Relaxed crystal structures

Na2AuIn (Cmcm), relaxed in r2SCAN:
{"group": "Cmcm", "cell": {"a": 10.3, "b": 6.916, "c": 5.564}, "sites": [["Na", "8g", 0.1833, 0.7143, 0.25], ["Au", "4a", 0, 0, 0], ["In", "4c", 0, 0.3519, 0.25]]}

RuInGa2 (P42/mnm), relaxed in r2SCAN:
{"group": "P4_2/mnm", "cell": {"a": 6.844, "c": 6.459}, "sites": [["Ru", "4f", 0.3457, 0.3457, 0], ["In", "4c", 0, 0.5, 0], ["Ga", "8j", 0.1498, 0.1498, 0.2617]]}

OsInGa2 (Pc), relaxed in r2SCAN:
{"group": "Pn", "cell": {"a": 6.852, "b": 6.602, "c": 6.848, "beta": 91.87}, "sites": [["Os", "2a", 0.994, 0.0925, 0.345], ["Os", "2a", 0.0062, 0.4283, 0.6443], ["Ga", "2a", 0.0033, 0.7584, 0.4955], ["In", "2a", 0.0068, 0.2686, -0.0022], ["In", "2a", 0.2515, 0.8903, 0.1489], ["Ga", "2a", 0.7305, 0.8991, 0.1527], ["Ga", "2a", 0.2754, 0.5929, 0.8328], ["Ga", "2a", 0.7395, 0.6012, 0.8422]]}

Rb2AuIn (Cmcm), relaxed in r2SCAN:
{"group": "Cmcm", "cell": {"a": 11.545, "b": 7.709, "c": 7.47}, "sites": [["Rb", "8g", 0.1647, 0.7022, 0.25], ["Au", "4a", 0, 0, 0], ["In", "4c", 0, 0.2514, 0.25]]}

RuInGa2 (Pmn21), relaxed in r2SCAN:
{"group": "Pmn2_1", "cell": {"a": 7.17, "b": 6.528, "c": 6.561}, "sites": [["Ru", "2a", 0, 0.1124, 0.339], ["Ru", "2a", 0, 0.4316, 0.6626], ["Ga", "2a", 0, 0.7637, 0.4993], ["Ga", "2a", 0, 0.2825, 0.0053], ["In", "4b", 0.2602, 0.8975, 0.1581], ["Ga", "4b", 0.2726, 0.5839, 0.8411]]}
